Relaxed structures: amorphous SiO2/HfO2 with an oxide layer of 50% Lu and 50% Th

Each slab has the added oxide between SiO2 below and HfO2 above. Learned potentials melted, quenched and relaxed it. DFT then relaxed only its middle, for up to 12 steps.

A slab (Hf24Lu4O110Si24Th4), relaxed in r2SCAN:
166
Lattice="10.5 0 0 0 10.5 0 0 0 29" pbc="T T F"
O 8.124 0.929 5.044
O 9.106 3.44 5.245
O 7.974 6.078 5.188
O 0.269 1.223 5.316
O 7.489 8.835 5.261
O 5.513 0.102 5.357
Si 9.298 1.867 5.682
Si 7.098 10.354 5.706
O 2.879 0.58 5.856
O 4.642 2.486 5.949
Si 7.268 7.373 5.941
Si 8.251 4.642 5.966
O 5.643 7.14 5.981
O 1.047 9.253 6.121
Si 1.318 0.357 6.237
Si 4.408 0.924 6.241
O 6.774 4.021 6.166
O 4.247 4.987 6.203
O 2.831 7.26 6.3
Si 5.257 3.793 6.635
Si 4.265 6.544 6.623
Si 1.547 7.996 7.027
O 7.22 0.104 7.318
O 9.171 1.807 7.302
O 0.276 7.023 7.309
O 9.016 5.047 7.356
O 8.074 7.434 7.375
O 4.71 0.629 7.831
O 1.049 0.831 7.773
Si 9.333 6.546 7.93
O 5.75 8.758 8.134
O 5.366 3.629 8.248
O 4.401 6.579 8.245
O 2.059 8.61 8.434
Si 6.03 10.327 8.371
Si 10.263 1.562 8.455
O 2.837 3.448 8.808
Si 5.108 7.709 9.224
O 0.314 2.866 9.251
Si 4.32 3.671 9.447
O 9.325 6.458 9.541
O 9.593 0.58 9.566
Si 1.575 3.694 9.813
O 6.31 0.044 9.899
O 2.802 0.294 9.923
Si 2.559 9.224 9.858
O 1.028 5.187 10.125
O 3.96 8.434 10.141
O 4.792 2.45 10.389
O 4.283 4.957 10.38
O 6.118 7.233 10.418
Si 10.193 5.864 10.775
Lu 6.706 1.743 10.935
Si 9.435 0.801 11.166
O 8.893 2.355 11.225
O 1.653 8.945 11.204
O 2.159 3.199 11.307
Lu 3.553 1.219 11.583
O 6.929 3.897 11.577
O 8.179 0.027 11.787
O 9.424 4.8 11.756
O 0.017 7.035 11.804
O 0.313 0.628 11.929
Th 5.458 5.704 12.034
Si 8.427 3.603 12.215
O 5.578 0.872 12.525
Si 1.189 9.855 12.479
Th 6.553 9.18 12.7
Si 2.601 3.862 12.799
O 3.157 5.37 12.95
O 8.253 7.824 13.018
O 2.434 0.167 13.169
Si 9.863 7.599 13.191
O 3.74 2.778 13.268
O 5.065 7.543 13.392
O 0.234 8.96 13.421
O 8.216 3.098 13.708
O 1.374 3.367 13.79
O 5.821 4.795 14.138
O 10.095 6.566 14.393
Th 5.855 2.364 14.479
Hf 2.315 1.739 14.816
O 6.833 10.05 14.844
Hf 3.737 6.633 14.923
O 0.758 0.593 15.228
O 4.123 1.421 15.443
Th 0.399 4.786 15.435
O 2.416 5.443 15.639
O 2.757 8.182 15.667
Lu 6.956 5.503 15.881
O 9.178 9.655 16.018
Si 7.599 9.352 16.128
O 8.861 4.364 16.183
O 7.228 7.779 16.281
Si 10.194 0.366 16.396
O 6.134 3.328 16.406
O 5.029 6.461 16.368
O 1.758 2.839 16.452
O 9.373 1.656 16.892
Hf 2.077 8.56 17.468
O 6.971 9.949 17.565
O 0.647 10.242 17.642
Lu 5.321 8.208 17.651
O 3.756 9.749 17.808
O 0.297 4.674 17.89
Hf 9.038 3.382 17.99
O 7.266 4.872 18.027
O 0.726 7.313 18.115
O 3.856 4.169 18.246
Hf 5.76 3.338 18.348
Hf 1.908 3.368 18.352
O 3.338 7.288 18.45
O 7.571 2.335 18.919
O 5.259 1.541 18.969
O 0.087 2.45 19.064
O 2.408 1.697 19.295
O 5.724 6.998 19.313
Hf 7.176 0.408 19.365
Hf 3.809 0.26 19.493
Hf 0.437 0.557 19.532
Hf 3.953 5.777 19.509
Hf 0.118 6.045 19.466
Hf 7.433 6.034 19.648
O 8.978 7.178 19.587
O 9.074 4.593 19.943
O 2.027 4.911 19.944
O 9.063 10.291 19.883
O 1.998 9.738 20.005
O 5.601 9.752 20.028
O 5.64 4.54 20.064
O 0.32 0.543 21.655
O 3.82 0.55 21.652
O 7.32 0.55 21.654
O 0.324 5.792 21.659
O 3.821 5.801 21.656
O 7.32 5.802 21.659
O 0.322 3.267 21.849
O 7.324 3.276 21.847
O 0.321 8.517 21.84
O 3.821 3.275 21.852
O 3.822 8.523 21.854
O 7.32 8.524 21.852
Hf 2.071 4.388 22.141
Hf 5.572 4.392 22.137
Hf 9.075 4.39 22.14
Hf 2.07 9.637 22.133
Hf 5.57 9.64 22.139
Hf 9.072 9.639 22.134
Hf 0.32 1.799 23.24
Hf 3.82 1.802 23.238
Hf 7.321 1.806 23.236
Hf 0.321 7.054 23.238
Hf 3.82 7.052 23.243
Hf 7.32 7.055 23.243
O 2.07 0.507 23.605
O 5.568 0.512 23.608
O 9.07 0.509 23.607
O 2.074 5.759 23.613
O 5.569 5.761 23.611
O 9.071 5.761 23.612
O 2.069 2.949 23.67
O 5.573 2.952 23.662
O 9.071 2.951 23.667
O 2.066 8.201 23.664
O 5.571 8.203 23.671
O 9.075 8.204 23.663

A slab (Hf24Lu4O110Si24Th4), relaxed in r2SCAN:
166
Lattice="10.5 0 0 0 10.5 0 0 0 29" pbc="T T F"
O 4.651 5.591 5.241
O 7.371 4.934 5.269
O 1.428 1.684 5.516
O 9.384 2.866 5.51
O 2.756 3.813 5.477
O 6.246 7.569 5.455
O 9.777 0.232 5.78
Si 6.162 5.963 5.758
O 4.251 1.66 5.942
Si 10.389 1.69 6.084
O 6.855 2.518 6.12
Si 8.045 3.649 6.097
Si 3.29 5.213 6.059
O 2.093 6.323 6.071
O 6.211 10.37 6.081
Si 2.782 2.344 6.165
O 8.3 8.687 6.229
O 0.492 8.458 6.418
Si 6.706 8.83 6.401
Si 5.757 1.38 6.556
Si 9.676 9.382 6.664
Si 1.117 7.121 7.11
O 6.214 5.723 7.363
O 8.59 4.231 7.537
O 3.717 4.89 7.589
O 10.267 6.33 7.596
O 10.495 1.789 7.716
O 2.528 2.356 7.783
O 6.161 8.542 7.898
O 5.701 1.542 8.168
O 9.468 9.701 8.235
O 0.676 4.146 8.4
Si 9.78 4.975 8.362
Si 5.046 5.304 8.395
O 2.06 7.514 8.381
Si 1.121 2.605 8.557
O 4.687 6.666 9.216
Si 5.395 8.144 9.232
O 5.615 4.114 9.306
Si 5.711 2.458 9.546
O 4.407 9.397 9.535
O 9.149 5.098 9.832
Si 9.854 9.399 9.787
Si 1.673 7.388 9.969
O 0.193 8.031 10.029
O 1.533 2.412 10.085
O 4.285 2.199 10.302
O 10.484 0.179 10.433
O 6.977 2.371 10.517
O 6.345 7.954 10.497
O 1.854 5.916 10.572
Si 2.829 1.931 10.883
O 8.567 9.153 10.878
Si 3.606 9.567 10.932
O 2.688 8.248 10.957
O 2.676 0.354 11.095
Th 7.787 4.446 11.483
Si 7.531 8.072 11.564
O 8.069 6.65 11.962
O 4.649 9.736 12.136
Lu 9.447 0.387 12.254
O 2.658 2.785 12.311
O 10.437 2.223 12.429
Th 2.926 5.621 12.496
O 5.781 4.57 12.663
O 6.951 8.828 12.903
Si 1.231 2.693 13.188
O 1.71 7.053 13.303
O 8.861 4.354 13.447
Si 5.479 9.274 13.441
O 1.043 4.299 13.604
O 0.078 10.053 13.78
O 8.261 1.127 13.961
O 4.464 8.29 14.201
O 1.536 1.798 14.49
Si 10.095 4.562 14.462
O 3.899 5.584 14.529
O 5.772 10.499 14.483
Hf 5.717 4.475 14.638
O 6.035 2.415 14.745
Si 6.957 1.097 14.891
O 6.295 6.482 14.865
Th 1.34 8.546 14.881
O 10.021 6.127 15
Lu 10.033 1.066 15.408
Th 3.667 1.619 15.52
O 10.131 3.504 15.702
Hf 8.13 6.573 15.664
Hf 4.53 7.077 15.796
O 2.915 10.096 15.754
O 7.34 4.619 15.956
O 4.258 3.676 16.054
O 7.709 8.396 16.159
O 7.539 0.722 16.369
O 10.471 9.308 16.387
O 2.755 7.68 16.614
O 2.443 2.358 17.308
O 5.255 8.384 17.314
O 4.873 0.505 17.416
O 10.156 0.928 17.503
O 5.09 5.777 17.496
O 8.619 6.138 17.625
Hf 6.996 9.56 17.576
Hf 3.464 9.468 17.734
O 1.856 5.215 17.758
Lu 10.35 4.279 17.862
Hf 6.981 4.526 17.938
Hf 3.56 4.061 17.998
Si 0.013 9.762 18.044
O 1.663 10.153 18.073
O 5.568 3.211 18.341
O 8.418 3.327 18.3
O 8.866 9.365 18.42
O 0.331 8.105 18.745
Hf 1.722 1.509 19.132
Lu 8.909 1.491 19.14
Hf 1.804 6.677 19.149
Hf 5.082 1.489 19.238
Hf 5.225 6.97 19.199
Hf 8.914 7.343 19.245
O 3.428 7.989 19.199
O 6.947 8.09 19.174
O 0.303 2.848 19.301
O 6.891 0.495 19.422
O 3.399 2.742 19.545
O 3.574 0.158 19.62
O 3.593 5.492 19.647
O 10.44 5.74 19.611
O 0.067 0.131 19.733
O 6.868 5.566 19.656
O 1.76 1.442 21.305
O 5.255 1.441 21.299
O 8.764 1.444 21.297
O 1.761 6.691 21.302
O 5.258 6.692 21.301
O 8.761 6.695 21.299
O 1.759 4.169 21.495
O 5.256 4.17 21.491
O 8.758 4.172 21.492
O 1.761 9.418 21.493
O 5.257 9.42 21.497
O 8.76 9.424 21.493
Hf 0.012 0.04 21.786
Hf 3.508 0.038 21.791
Hf 7.008 0.037 21.784
Hf 0.008 5.289 21.785
Hf 3.507 5.289 21.786
Hf 7.007 5.289 21.785
Hf 1.758 2.704 22.887
Hf 5.256 2.703 22.88
Hf 8.758 2.703 22.88
Hf 1.759 7.953 22.884
Hf 5.258 7.953 22.885
Hf 8.759 7.956 22.881
O 0.009 1.414 23.257
O 3.509 1.415 23.259
O 7.009 1.414 23.25
O 0.006 3.855 23.31
O 3.508 3.856 23.313
O 7.005 3.853 23.306
O 0.009 6.666 23.253
O 3.508 6.664 23.257
O 7.01 6.664 23.253
O 0.009 9.107 23.311
O 3.507 9.105 23.317
O 7.009 9.105 23.31

A slab (Hf24Lu4O110Si24Th4), relaxed in r2SCAN:
166
Lattice="10.5 0 0 0 10.5 0 0 0 30" pbc="T T F"
O 0.847 8.879 5.436
O 0.932 1.259 5.652
O 0.265 6.257 5.763
O 2.784 7.264 5.779
Si 1.23 7.497 6.207
Si 0.783 10.255 6.288
O 1.045 3.868 6.357
O 8.918 4.305 6.426
O 5.348 8.243 6.389
O 4.71 5.647 6.516
Si 4.135 7.156 6.636
Si 10.377 4.962 6.67
Si 1.398 2.364 6.781
O 9.794 10.191 6.884
O 8.168 1.87 7.007
O 2.973 2.084 7.083
O 4.761 0.127 7.173
O 6.418 3.913 7.204
O 2.071 10.156 7.306
Si 7.937 3.423 7.38
O 7.31 9.97 7.389
Si 5.804 9.42 7.457
Si 8.584 0.428 7.631
Si 3.33 0.616 7.712
Si 5.347 4.935 7.832
O 1.03 7.616 7.836
O 0.608 2.029 8.162
O 10.328 5.417 8.232
O 3.703 7.353 8.194
O 4.253 4.157 8.741
O 5.888 6.121 8.854
O 8.192 3.64 8.954
Si 0.256 6.779 9.001
O 5.713 8.797 8.961
O 9.165 0.664 9.153
O 3.46 0.611 9.32
Si 4.938 7.411 9.251
O 9.495 7.709 9.526
Si 0.011 1.537 9.566
O 0.978 0.32 10.186
O 1.134 6.322 10.231
Si 4.603 3.758 10.323
Si 2.546 10.353 10.45
Si 7.684 4.193 10.464
O 6.085 4.348 10.569
O 8.301 5.668 10.596
O 4.927 2.192 10.68
O 0.149 2.604 10.745
Si 8.57 7.213 10.793
O 4.614 7.287 10.78
O 2.257 8.857 10.893
O 7.311 8.179 11.032
O 3.378 4.273 11.257
Th 2.761 6.639 11.619
O 3.173 0.632 11.762
O 5.773 10.449 11.82
Si 4.754 1.187 11.93
O 8.069 3.433 11.869
Lu 10.345 9.634 11.855
O 9.645 7.401 12.022
Si 6.977 9.333 12.196
O 8.4 10.049 12.378
Th 1.613 2.526 12.534
O 0.626 0.695 13.03
O 4.366 2.084 13.262
Si 7.513 3.254 13.419
O 1.117 6.121 13.363
Si 10.282 7.123 13.539
O 6.394 8.534 13.462
O 6.103 4.095 13.664
O 3.668 7.105 13.675
O 0.452 8.608 13.685
O 7.135 1.746 13.752
O 0.637 3.221 14.277
Si 4.833 3.304 14.326
O 3.484 4.241 14.403
O 8.608 3.807 14.549
O 9.208 6.642 14.554
Hf 4.999 8.246 14.835
Hf 2.49 5.933 14.913
Lu 0.245 10.31 15.083
Si 9.876 2.987 15.287
O 5.12 10.167 15.277
Lu 7.229 0.623 15.528
O 9.394 1.471 15.458
O 2.016 0.625 15.733
O 5.109 2.67 15.784
O 8.617 9.542 15.768
O 0.994 5.947 16.161
O 3.148 7.465 16.153
O 5.936 7.601 16.325
Lu 9.104 5.617 16.387
O 10.176 3.724 16.68
O 0.304 8.585 16.683
Th 3.841 0.805 16.763
O 7.112 5.18 17.088
Si 9.224 8.822 17.078
O 8.479 7.441 17.448
O 6.362 0.985 17.529
Hf 1.709 7.315 17.539
Hf 6.49 6.936 18.107
Th 6.01 3.683 18.307
O 9.256 9.798 18.346
O 4 2.331 18.448
O 9.944 5.567 18.549
O 4.834 5.702 18.466
O 4.317 9.666 18.45
O 2.188 5.614 18.564
Hf 0.708 4.038 18.754
O 0.135 2.189 18.858
Hf 6.134 10.428 19.209
O 7.791 3.051 19.272
O 1.909 8.242 19.268
O 6.951 8.619 19.34
O 7.116 5.787 19.696
Hf 3.616 5.553 20.088
O 2.287 0.486 20.186
Hf 9.19 2.009 20.183
O 2.17 3.804 20.215
Hf 3.27 9.261 20.191
Hf 8.885 9.303 20.228
O 7.676 0.508 20.303
Hf 3.266 2.141 20.32
Hf 8.917 5.677 20.258
O 4.779 3.907 20.596
O 4.852 0.463 20.698
O 10.004 3.957 20.674
O 4.32 7.399 20.665
O 9.707 7.462 20.686
O 10.121 0.26 20.802
O 3.56 2.165 22.364
O 8.807 2.163 22.361
O 3.555 5.657 22.366
O 8.804 5.657 22.368
O 3.558 9.156 22.368
O 8.806 9.154 22.366
O 0.832 2.159 22.561
O 6.083 2.158 22.556
O 0.83 5.658 22.57
O 6.081 5.657 22.564
O 0.832 9.156 22.564
O 6.082 9.157 22.561
Hf 4.97 0.408 22.85
Hf 10.22 0.408 22.848
Hf 4.966 3.907 22.849
Hf 10.217 3.908 22.853
Hf 4.967 7.405 22.85
Hf 10.217 7.407 22.856
Hf 2.304 2.158 23.948
Hf 7.554 2.158 23.945
Hf 7.552 9.156 23.949
Hf 2.303 5.656 23.953
Hf 7.552 5.656 23.951
Hf 2.303 9.156 23.951
O 3.597 0.41 24.32
O 8.846 0.41 24.315
O 3.595 3.907 24.323
O 8.846 3.906 24.325
O 3.595 7.407 24.321
O 8.844 7.407 24.326
O 1.157 0.408 24.374
O 6.407 0.409 24.374
O 1.155 3.906 24.38
O 6.405 3.906 24.374
O 1.154 7.409 24.384
O 6.404 7.408 24.377
